Relaxed structures from a DFT study of Ag on Ga's site in Ga2O3 (C2/m)

They can include metastable forms and reference structures, such as a clean host or a free molecule. Learned potentials proposed many of the starting structures, and made any amorphous part.

A periodic cell (AgGa67O102, charge +2), relaxed in HSE06:
170
Lattice="-3.3507 -4.5598 -11.2842 -1.3888 -12.1593 5.641 -10.8679 6.0797 -5.6454" pbc="T T T"
Ga -13.522 -1.513 -15.262
Ga -13.516 1.521 -15.27
O -13.064 -4.557 -13.482
O -13.064 -1.517 -13.488
O -13.073 1.522 -13.492
Ga -10.181 -3.039 -12.945
Ga -10.166 -0.003 -12.946
O -9.193 -4.561 -12.649
O -9.186 -1.526 -12.645
Ga -13.413 -6.071 -12.32
Ga -13.409 -3.033 -12.332
Ga -13.391 0.001 -12.334
O -5.39 -4.561 -11.657
O -11.518 -6.078 -11.637
O -11.514 -3.041 -11.638
O -11.504 -0.002 -11.644
O -13.571 -7.598 -10.921
O -7.443 -6.079 -10.936
O -13.579 -4.559 -10.919
O -7.442 -3.049 -10.934
O -13.563 -1.519 -10.927
Ga -5.547 -6.086 -10.262
Ga -5.55 -3.04 -10.26
Ga -11.674 -10.639 -10.233
Ga -11.682 -7.604 -10.244
Ga -11.703 -4.556 -10.245
Ga -11.679 -1.511 -10.247
Ga -11.668 1.521 -10.239
O -9.759 -7.598 -9.888
O -3.646 -6.074 -9.906
O -9.782 -4.56 -9.884
O -9.76 -1.52 -9.879
O -9.758 1.523 -9.913
Ga -8.793 -6.072 -9.679
Ga -8.794 -3.047 -9.68
Ga -8.771 -9.129 -9.636
Ga -8.768 0.008 -9.63
O -12.022 -12.153 -9.075
O -12.011 -9.116 -9.08
O -5.92 -7.588 -9.077
O -12.019 -6.079 -9.084
O -5.924 -4.563 -9.105
O -12.021 -3.035 -9.084
O -5.924 -1.538 -9.075
O -12.014 0.001 -9.081
O -12.01 3.042 -9.084
O -8.312 -12.174 -7.861
O -8.305 -9.133 -7.858
O -8.309 0.017 -7.851
O -8.32 -6.077 -7.84
O -8.324 -3.038 -7.839
Ga -5.373 -4.56 -7.38
Ga -5.441 -13.677 -7.304
Ga -5.437 -10.638 -7.306
Ga -11.553 -9.133 -7.308
Ga -5.439 -7.6 -7.308
Ga -11.592 -6.124 -7.318
Ga -11.596 -2.992 -7.317
Ga -5.444 -1.522 -7.306
Ga -11.564 0.017 -7.306
Ga -11.558 3.048 -7.306
O -10.587 -4.558 -7.061
O -4.449 -12.159 -7.021
O -10.559 -10.645 -7.017
O -4.456 -9.115 -7.01
O -10.555 -7.604 -7.019
O -4.451 -6.08 -7.006
O -4.451 -3.038 -7.005
O -10.562 -1.511 -7.016
O -10.567 1.529 -7.014
O -10.568 4.569 -7.022
Ga -8.663 -13.688 -6.708
Ga -8.653 -10.672 -6.702
Ga -8.665 -7.687 -6.674
Ga -2.521 -3.037 -6.691
Ga -8.673 -1.43 -6.669
Ga -8.662 1.553 -6.689
Ag -8.669 -4.558 -6.615
O -6.78 -4.556 -6.05
O -6.781 -13.688 -6.006
O -6.78 -10.637 -6.006
O -12.892 -9.115 -6.011
O -6.792 -7.571 -6.003
O -12.9 -6.075 -6.015
O -6.796 -1.547 -6
O -6.785 1.515 -6
O -8.825 -12.164 -5.289
O -8.824 -9.11 -5.278
O -8.833 -6.06 -5.283
O -2.685 -4.557 -5.285
O -8.837 -3.055 -5.283
O -2.691 -1.516 -5.286
O -8.832 -0.006 -5.271
O -8.83 3.045 -5.278
Ga -6.949 -12.172 -4.592
Ga -6.938 -9.145 -4.588
Ga -13.069 -7.604 -4.602
Ga -6.94 0.024 -4.587
Ga -6.945 3.049 -4.586
Ga -6.884 -6.125 -4.543
Ga -6.886 -2.996 -4.544
O -5.036 -15.203 -4.267
O -5.043 -12.167 -4.269
O -5.037 -9.116 -4.27
O -11.143 -7.598 -4.293
O -5.006 -6.079 -4.282
O -11.154 -4.555 -4.323
O -5.007 -3.046 -4.283
O -11.151 -1.511 -4.29
O -5.036 -0.009 -4.269
O -11.163 1.529 -4.269
Ga -4.048 -13.682 -3.979
Ga -4.058 -10.645 -3.98
Ga -10.166 -9.12 -3.973
Ga -4.024 -7.611 -3.98
Ga -4.006 -4.563 -3.98
Ga -4.023 -1.514 -3.988
Ga -10.179 0.015 -3.967
Ga -10.225 -6.071 -3.935
Ga -10.231 -3.036 -3.933
O -7.257 -4.559 -3.473
O -7.295 -10.65 -3.437
O -7.305 -7.608 -3.435
O -7.304 -1.512 -3.434
O -7.29 1.525 -3.433
O -3.583 -13.678 -2.207
O -3.592 -10.642 -2.208
O -9.701 -9.102 -2.205
O -3.577 -7.605 -2.208
O -9.696 -6.065 -2.201
O -3.576 -4.564 -2.207
O -9.7 -3.038 -2.199
O -3.581 -1.527 -2.213
O -3.582 1.514 -2.218
Ga -6.835 -10.644 -1.661
Ga -6.828 -4.561 -1.669
Ga -6.833 -1.516 -1.652
Ga -6.833 -7.604 -1.65
O -5.85 -12.166 -1.37
O -5.846 -9.123 -1.381
O -5.839 -6.082 -1.4
O -11.958 -4.555 -1.391
O -5.843 -3.038 -1.387
Ga -3.936 -12.159 -1.055
Ga -3.937 -9.123 -1.054
Ga -3.924 -6.085 -1.053
Ga -3.924 -3.048 -1.06
Ga -3.921 -0.005 -1.072
Ga -10.052 -7.59 -1.035
Ga -10.056 -4.553 -1.023
O -2.035 -9.125 -0.368
O -8.17 -7.594 -0.356
O -2.035 -6.082 -0.364
O -8.159 -4.551 -0.364
O -2.036 -3.036 -0.364
O -4.088 -4.56 0.349
O -4.094 -10.643 0.357
O -4.09 -7.605 0.352
O -10.214 -6.071 0.36
Ga -2.223 -10.637 1.04
Ga -2.212 -7.589 1.044
Ga -2.205 -4.555 1.046
O -6.425 -9.122 1.367
O -6.412 -6.082 1.363
Ga -5.44 -10.641 1.651
Ga -5.431 -7.606 1.651
O -2.519 -12.159 2.196
O -2.521 -9.117 2.197
O -2.542 -6.076 2.202
Ga -2.084 -12.155 3.978

A periodic cell (AgGa67O102, charge +1, net moment 1 μB), relaxed in HSE06:
170
Lattice="-3.3507 -4.5598 -11.2842 -1.3888 -12.1593 5.641 -10.8679 6.0797 -5.6454" pbc="T T T"
Ga -13.523 1.513 -15.269
O -13.067 -4.559 -13.492
O -13.077 -1.521 -13.492
O -13.063 1.516 -13.494
Ga -10.175 -3.044 -12.943
Ga -10.174 -0.011 -12.943
O -9.186 -4.564 -12.661
O -9.182 -1.526 -12.655
Ga -13.407 -6.08 -12.338
Ga -13.407 -3.041 -12.336
Ga -13.403 -0.002 -12.336
O -5.385 -4.565 -11.655
O -11.521 -3.038 -11.651
O -11.519 -0.002 -11.651
O -11.516 -6.081 -11.65
O -7.438 -6.079 -10.951
O -13.567 -7.602 -10.929
O -13.574 -4.557 -10.93
O -7.437 -3.047 -10.929
O -13.572 -1.52 -10.929
Ga -5.551 -6.079 -10.258
Ga -11.691 -4.545 -10.253
Ga -11.678 -10.643 -10.244
Ga -11.687 -7.593 -10.248
Ga -5.547 -3.049 -10.242
Ga -11.687 -1.517 -10.24
Ga -11.689 1.511 -10.239
O -9.767 -7.582 -9.884
O -3.643 -6.086 -9.916
O -9.781 -4.537 -9.928
O -9.777 -1.515 -9.914
O -9.785 1.503 -9.907
Ga -8.789 -6.05 -9.685
Ga -8.788 -9.106 -9.649
Ga -8.779 -3.025 -9.637
Ga -8.785 -0.005 -9.613
O -12.014 -12.155 -9.078
O -12.018 -9.118 -9.089
O -5.916 -7.602 -9.103
O -12.03 -6.069 -9.095
O -5.888 -4.567 -9.088
O -12.033 -3.034 -9.082
O -5.888 -1.537 -9.076
O -12.038 -0.001 -9.08
O -12.009 3.04 -9.088
O -8.227 -5.922 -7.928
O -8.313 -2.993 -7.862
O -8.322 -12.163 -7.838
O -8.318 -9.148 -7.838
O -8.318 0.019 -7.844
Ga -5.406 -7.602 -7.359
Ga -5.443 -10.647 -7.303
Ga -11.584 -9.15 -7.319
Ga -11.589 -6.036 -7.328
Ga -5.445 -4.562 -7.311
Ga -11.568 -3.022 -7.311
Ga -5.438 -1.529 -7.302
Ga -11.569 0.008 -7.308
Ga -11.564 3.042 -7.31
O -10.597 -7.59 -7.081
O -4.449 -12.162 -7.019
O -10.573 -10.644 -7.008
O -4.459 -9.122 -7.013
O -4.457 -6.082 -7.012
O -10.566 -4.545 -7.032
O -4.452 -3.049 -7.012
O -10.576 -1.508 -7.017
O -10.576 1.524 -7.015
O -10.57 4.56 -7.029
Ga -8.66 -13.7 -6.69
Ga -8.66 -4.475 -6.702
Ga -2.541 -3.043 -6.695
Ga -8.665 -1.486 -6.689
Ga -8.666 1.527 -6.672
Ga -8.674 -10.699 -6.631
Ag -8.669 -7.588 -6.64
O -6.773 -13.688 -6.005
O -6.773 -10.651 -5.991
O -12.901 -9.119 -6.014
O -6.78 -7.598 -6.035
O -12.898 -6.082 -6.016
O -6.779 -4.556 -5.996
O -6.779 -1.516 -6.002
O -6.776 1.521 -5.989
O -8.827 -12.187 -5.266
O -8.829 -6.059 -5.296
O -2.699 -4.559 -5.285
O -8.831 -3.036 -5.285
O -2.695 -1.524 -5.284
O -8.831 0.005 -5.277
O -8.825 3.043 -5.273
O -8.813 -9.259 -5.188
Ga -6.928 -12.188 -4.586
Ga -13.07 -7.606 -4.607
Ga -6.91 -6.049 -4.565
Ga -6.936 -3.023 -4.599
Ga -6.941 0.007 -4.588
Ga -6.936 3.04 -4.586
Ga -6.934 -9.178 -4.535
O -5.025 -15.206 -4.277
O -5.021 -12.168 -4.271
O -5.031 -9.122 -4.276
O -11.136 -7.616 -4.318
O -5.022 -6.084 -4.279
O -11.149 -4.561 -4.292
O -5.03 -3.041 -4.268
O -11.162 -1.519 -4.274
O -5.03 0.002 -4.269
O -11.165 1.52 -4.27
Ga -4.037 -13.689 -3.982
Ga -4.039 -10.647 -3.981
Ga -4.032 -7.607 -3.979
Ga -10.203 -6.087 -3.961
Ga -4.034 -4.557 -3.986
Ga -10.173 -3.036 -3.981
Ga -4.041 -1.518 -3.992
Ga -10.176 0.001 -3.981
Ga -10.17 3.036 -3.985
Ga -10.199 -9.146 -3.939
O -7.273 -7.599 -3.46
O -7.262 -10.681 -3.406
O -7.296 -4.553 -3.438
O -7.288 -1.518 -3.44
O -7.284 1.523 -3.431
O -3.578 -13.686 -2.208
O -3.584 -10.644 -2.206
O -9.707 -9.115 -2.186
O -3.589 -7.604 -2.204
O -9.703 -6.083 -2.209
O -3.588 -4.566 -2.21
O -9.71 -3.041 -2.21
O -3.576 -1.523 -2.221
O -3.573 1.514 -2.213
Ga -6.829 -7.603 -1.667
Ga -6.828 -4.557 -1.66
Ga -6.828 -1.52 -1.668
Ga -6.816 -10.655 -1.63
O -5.832 -12.175 -1.36
O -5.839 -9.122 -1.381
O -5.843 -6.081 -1.384
O -11.959 -4.563 -1.386
O -5.84 -3.04 -1.368
Ga -3.925 -12.167 -1.052
Ga -3.93 -6.085 -1.051
Ga -3.922 -3.04 -1.067
Ga -3.92 -0.005 -1.065
Ga -3.926 -9.124 -1.047
Ga -10.054 -7.596 -1.031
Ga -10.053 -4.557 -1.047
O -2.037 -9.121 -0.365
O -8.161 -7.595 -0.362
O -2.043 -6.078 -0.363
O -8.162 -4.558 -0.36
O -2.04 -3.042 -0.373
O -4.086 -10.644 0.358
O -4.091 -7.599 0.362
O -10.216 -6.082 0.358
O -4.095 -4.558 0.355
Ga -2.204 -10.635 1.043
Ga -2.206 -7.599 1.048
Ga -2.202 -4.567 1.03
O -6.412 -9.116 1.373
O -6.411 -6.072 1.387
Ga -5.428 -10.639 1.657
Ga -5.424 -7.598 1.668
O -2.516 -12.164 2.193
O -2.54 -9.122 2.203
O -2.558 -6.076 2.207
Ga -2.083 -12.16 3.975
Ga -2.083 -9.123 3.979

A periodic cell (AgGa67O102, net moment 2 μB), relaxed in HSE06:
170
Lattice="-3.3507 -4.5598 -11.2842 -1.3888 -12.1593 5.641 -10.8679 6.0797 -5.6454" pbc="T T T"
Ga -13.519 1.52 -15.27
O -13.06 -4.561 -13.498
O -13.056 -1.522 -13.499
O -13.066 1.52 -13.495
Ga -10.174 -3.04 -12.955
Ga -10.175 -0.005 -12.951
O -9.184 -1.522 -12.664
O -9.182 -4.554 -12.644
Ga -13.403 -6.076 -12.335
Ga -13.402 -3.041 -12.341
Ga -13.403 -0.003 -12.341
O -11.513 -6.077 -11.653
O -11.513 -3.044 -11.658
O -11.519 0.001 -11.657
O -5.386 -4.557 -11.645
O -13.572 -7.607 -10.933
O -7.439 -6.078 -10.932
O -13.567 -4.562 -10.934
O -7.437 -3.038 -10.932
O -13.569 -1.517 -10.938
Ga -11.687 -7.61 -10.253
Ga -11.686 -1.509 -10.257
Ga -11.682 -10.643 -10.24
Ga -5.553 -6.081 -10.238
Ga -11.683 -4.56 -10.242
Ga -5.55 -3.037 -10.238
Ga -11.683 1.524 -10.245
O -9.779 -7.611 -9.93
O -3.641 -6.078 -9.915
O -9.766 -4.56 -9.886
O -9.779 -1.508 -9.933
O -9.773 1.522 -9.917
Ga -8.788 -3.025 -9.65
Ga -8.782 -9.123 -9.622
Ga -8.788 -6.094 -9.647
Ga -8.783 0.004 -9.625
O -12.024 -12.161 -9.083
O -12.027 -9.126 -9.084
O -5.881 -7.603 -9.085
O -12.049 -6.096 -9.11
O -5.892 -4.558 -9.08
O -12.051 -3.022 -9.112
O -5.876 -1.514 -9.086
O -12.029 0.007 -9.088
O -12.03 3.042 -9.085
O -8.244 -6.213 -7.904
O -8.246 -2.906 -7.906
O -8.326 0.029 -7.852
O -8.319 -12.167 -7.849
O -8.326 -9.147 -7.848
Ga -5.435 -13.678 -7.306
Ga -5.433 -10.64 -7.307
Ga -11.564 -9.128 -7.311
Ga -5.438 -7.604 -7.307
Ga -11.614 -6.108 -7.332
Ga -5.406 -4.559 -7.316
Ga -11.615 -3.01 -7.334
Ga -5.439 -1.516 -7.308
Ga -11.568 0.01 -7.313
Ga -11.57 3.046 -7.311
O -10.699 -4.558 -7.093
O -4.446 -12.16 -7.019
O -10.577 -10.647 -7.017
O -4.444 -9.122 -7.021
O -10.585 -7.601 -7.027
O -4.441 -6.088 -7.024
O -4.439 -3.03 -7.022
O -10.586 -1.516 -7.031
O -10.58 1.528 -7.022
O -10.579 4.562 -7.02
Ga -8.661 -13.684 -6.692
Ga -8.664 -10.658 -6.685
Ga -8.666 -7.644 -6.677
Ag -8.668 -4.559 -6.662
Ga -2.532 -3.038 -6.691
Ga -8.668 -1.474 -6.681
Ga -8.667 1.54 -6.691
O -6.773 -13.68 -6.008
O -6.771 -10.648 -6.004
O -12.906 -9.123 -6.012
O -6.759 -7.623 -5.994
O -12.919 -6.091 -6.003
O -6.761 -1.496 -5.998
O -6.774 1.531 -6.008
O -6.675 -4.559 -5.946
O -8.827 -12.164 -5.28
O -8.827 -9.139 -5.279
O -2.701 -4.558 -5.285
O -2.702 -1.52 -5.281
O -8.828 0.021 -5.285
O -8.83 3.046 -5.285
O -8.809 -6.196 -5.231
O -8.81 -2.922 -5.233
Ga -6.931 -12.159 -4.6
Ga -6.925 -9.126 -4.596
Ga -13.075 -7.599 -4.6
Ga -6.917 -6.097 -4.574
Ga -6.92 -3.022 -4.576
Ga -6.93 0.008 -4.602
Ga -6.938 3.042 -4.599
O -5.026 -15.2 -4.274
O -5.019 -12.16 -4.272
O -5.014 -9.126 -4.266
O -11.167 -7.607 -4.273
O -5.012 -6.086 -4.255
O -11.134 -4.559 -4.305
O -5.016 -3.035 -4.257
O -11.166 -1.509 -4.275
O -5.02 0.008 -4.268
O -11.157 1.522 -4.279
Ga -4.037 -13.681 -3.98
Ga -4.028 -10.644 -3.978
Ga -10.171 -9.121 -3.984
Ga -4.026 -7.607 -3.977
Ga -10.181 -6.091 -3.971
Ga -4.032 -4.559 -3.98
Ga -10.181 -3.025 -3.972
Ga -4.035 -1.512 -3.978
Ga -10.17 0.005 -3.987
Ga -10.172 3.042 -3.986
O -7.274 -10.641 -3.44
O -7.259 -7.615 -3.426
O -7.288 -4.559 -3.438
O -7.26 -1.502 -3.43
O -7.278 1.523 -3.444
O -3.576 -13.677 -2.206
O -3.573 -10.64 -2.202
O -9.712 -9.108 -2.211
O -3.577 -7.601 -2.2
O -9.717 -6.077 -2.203
O -3.58 -4.559 -2.204
O -9.715 -3.038 -2.205
O -3.576 -1.515 -2.206
O -3.574 1.521 -2.208
Ga -6.823 -10.638 -1.665
Ga -6.817 -7.601 -1.651
Ga -6.826 -4.557 -1.664
Ga -6.816 -1.514 -1.657
O -5.835 -12.156 -1.376
O -5.833 -9.122 -1.366
O -5.835 -6.076 -1.372
O -11.965 -4.559 -1.384
O -5.834 -3.039 -1.377
Ga -3.922 -3.039 -1.051
Ga -3.918 0.002 -1.051
Ga -3.931 -12.159 -1.044
Ga -3.929 -9.12 -1.042
Ga -10.056 -7.595 -1.047
Ga -3.925 -6.077 -1.046
Ga -10.057 -4.558 -1.047
O -2.051 -9.105 -0.357
O -8.165 -7.598 -0.363
O -2.039 -6.073 -0.365
O -8.168 -4.562 -0.368
O -2.038 -3.036 -0.365
O -4.086 -10.636 0.362
O -4.094 -7.592 0.365
O -10.218 -6.081 0.358
O -4.09 -4.556 0.363
Ga -2.194 -10.638 1.038
Ga -2.208 -7.595 1.047
Ga -2.201 -4.56 1.043
O -6.416 -9.117 1.372
O -6.421 -6.081 1.37
Ga -5.423 -10.632 1.661
Ga -5.432 -7.597 1.663
O -2.532 -12.153 2.202
O -2.53 -9.122 2.201
O -2.545 -6.078 2.204
Ga -2.087 -12.157 3.979

A periodic cell (AgGa67O102, charge -1, net moment 1 μB), relaxed in HSE06:
170
Lattice="-3.3507 -4.5598 -11.2842 -1.3888 -12.1593 5.641 -10.8679 6.0797 -5.6454" pbc="T T T"
Ga -13.508 1.573 -15.283
O -12.965 -1.718 -13.553
O -12.847 1.851 -13.646
O -13.078 -4.599 -13.474
Ga -10.186 -3.051 -12.948
Ga -10.182 -0.003 -12.945
O -9.177 -4.567 -12.672
O -9.192 -1.53 -12.674
Ag -13.414 0.01 -12.367
Ga -13.411 -6.1 -12.313
Ga -13.41 -3.073 -12.294
O -5.385 -4.564 -11.663
O -11.5 -6.101 -11.647
O -11.483 -3.099 -11.627
O -11.426 -0.013 -11.572
O -13.566 -7.613 -10.918
O -7.423 -6.084 -10.94
O -13.566 -4.626 -10.91
O -7.449 -3.035 -10.938
O -13.537 -1.799 -10.777
Ga -11.651 -7.592 -10.256
Ga -5.567 -3.024 -10.259
Ga -11.678 -10.636 -10.24
Ga -5.534 -6.076 -10.239
Ga -11.656 -4.569 -10.233
Ga -11.694 -1.547 -10.214
Ga -11.686 1.527 -10.237
O -9.733 -7.595 -9.929
O -3.618 -6.061 -9.871
O -9.735 -4.578 -9.911
O -9.767 -1.528 -9.892
O -9.771 1.526 -9.895
Ga -8.778 -9.127 -9.626
Ga -8.743 -6.087 -9.622
Ga -8.778 -3.045 -9.62
Ga -8.793 -0.001 -9.622
O -12.015 -12.16 -9.085
O -11.934 -9.099 -9.113
O -5.92 -7.616 -9.113
O -11.991 -6.087 -9.081
O -5.931 -4.538 -9.118
O -5.917 -1.509 -9.087
O -12.046 -0.001 -9.07
O -11.992 3.061 -9.071
O -11.944 -3.083 -9.041
O -8.335 -12.163 -7.852
O -8.321 -9.125 -7.85
O -8.302 -6.086 -7.843
O -8.323 -3.041 -7.841
O -8.33 0.002 -7.845
Ga -5.444 -13.689 -7.304
Ga -5.446 -10.652 -7.303
Ga -11.585 -9.121 -7.321
Ga -5.487 -7.626 -7.33
Ga -11.557 -6.084 -7.305
Ga -5.484 -4.529 -7.339
Ga -11.539 -3.051 -7.273
Ga -5.439 -1.507 -7.316
Ga -11.567 -0.001 -7.306
Ga -11.55 3.044 -7.303
O -4.591 -6.078 -7.101
O -4.46 -12.172 -7.011
O -10.584 -10.636 -7.029
O -4.472 -9.127 -7.016
O -10.573 -7.604 -7.019
O -10.559 -4.575 -6.986
O -4.457 -3.031 -7.045
O -10.574 -1.514 -6.997
O -10.574 1.517 -7.018
O -10.569 4.566 -7.001
Ga -8.68 -13.684 -6.698
Ga -8.681 -10.643 -6.693
Ga -8.675 -7.605 -6.688
Ga -8.66 -4.564 -6.683
Ga -2.518 -2.992 -6.715
Ga -8.665 -1.515 -6.685
Ga -8.667 1.523 -6.687
O -6.796 -13.675 -6.02
O -6.795 -10.65 -6.01
O -12.871 -9.066 -5.987
O -6.798 -7.619 -5.999
O -12.895 -6.052 -6.007
O -6.788 -4.541 -6.002
O -6.779 -1.512 -6.01
O -6.784 1.522 -6.01
O -8.847 -12.159 -5.287
O -8.843 -9.123 -5.282
O -8.819 -6.078 -5.281
O -8.831 -3.03 -5.273
O -2.697 -1.479 -5.29
O -8.832 0.004 -5.269
O -8.83 3.041 -5.289
O -2.677 -4.396 -5.235
Ga -6.956 -12.154 -4.603
Ga -6.961 -9.124 -4.597
Ga -13.058 -7.593 -4.609
Ga -6.921 -6.084 -4.608
Ga -6.943 -3.038 -4.598
Ga -6.94 -0.005 -4.6
Ga -6.947 3.037 -4.593
O -5.059 -15.169 -4.329
O -5.048 -12.156 -4.275
O -5.069 -9.142 -4.253
O -11.146 -7.582 -4.265
O -4.997 -6.09 -4.3
O -11.15 -4.551 -4.265
O -5.039 -3.035 -4.275
O -11.162 -1.516 -4.265
O -5.027 -0.007 -4.281
O -11.172 1.511 -4.299
Ga -4.049 -13.674 -3.978
Ga -4.048 -10.643 -3.983
Ga -10.179 -9.113 -3.98
Ga -4.049 -7.636 -3.966
Ga -10.155 -6.068 -3.984
Ga -4.034 -4.551 -3.991
Ga -10.168 -3.029 -3.973
Ga -4.034 -1.525 -3.996
Ga -10.172 0.006 -3.963
Ga -10.17 3.026 -3.982
O -7.316 -10.64 -3.44
O -7.28 -7.593 -3.441
O -7.267 -4.567 -3.447
O -7.284 -1.523 -3.439
O -7.253 1.507 -3.447
O -3.589 -13.595 -2.211
O -3.589 -10.613 -2.207
O -9.712 -9.114 -2.207
O -3.602 -7.599 -2.188
O -9.696 -6.079 -2.215
O -3.589 -4.56 -2.21
O -9.708 -3.046 -2.202
O -3.577 -1.524 -2.221
O -3.582 1.516 -2.215
Ga -6.841 -10.63 -1.672
Ga -6.829 -7.596 -1.666
Ga -6.817 -4.559 -1.673
Ga -6.818 -1.524 -1.666
O -5.851 -12.142 -1.379
O -5.847 -9.117 -1.372
O -5.836 -6.081 -1.384
O -11.959 -4.562 -1.394
O -5.826 -3.042 -1.386
Ga -3.915 -3.038 -1.056
Ga -3.921 -0.007 -1.059
Ga -3.932 -12.125 -1.044
Ga -3.931 -9.111 -1.04
Ga -10.046 -7.594 -1.049
Ga -3.928 -6.076 -1.05
Ga -10.045 -4.565 -1.049
O -2.031 -9.117 -0.352
O -8.162 -7.6 -0.364
O -2.042 -6.085 -0.364
O -8.153 -4.558 -0.381
O -2.027 -3.037 -0.37
O -10.206 -6.074 0.331
O -4.092 -10.628 0.361
O -4.089 -7.606 0.367
O -4.09 -4.571 0.35
Ga -2.193 -10.638 1.044
Ga -2.203 -7.604 1.05
Ga -2.206 -4.572 1.033
O -6.42 -9.124 1.363
O -6.408 -6.087 1.354
Ga -5.438 -10.644 1.656
Ga -5.432 -7.607 1.658
O -2.537 -12.155 2.199
O -2.547 -9.124 2.205
O -2.552 -6.088 2.204
Ga -2.08 -12.16 3.971
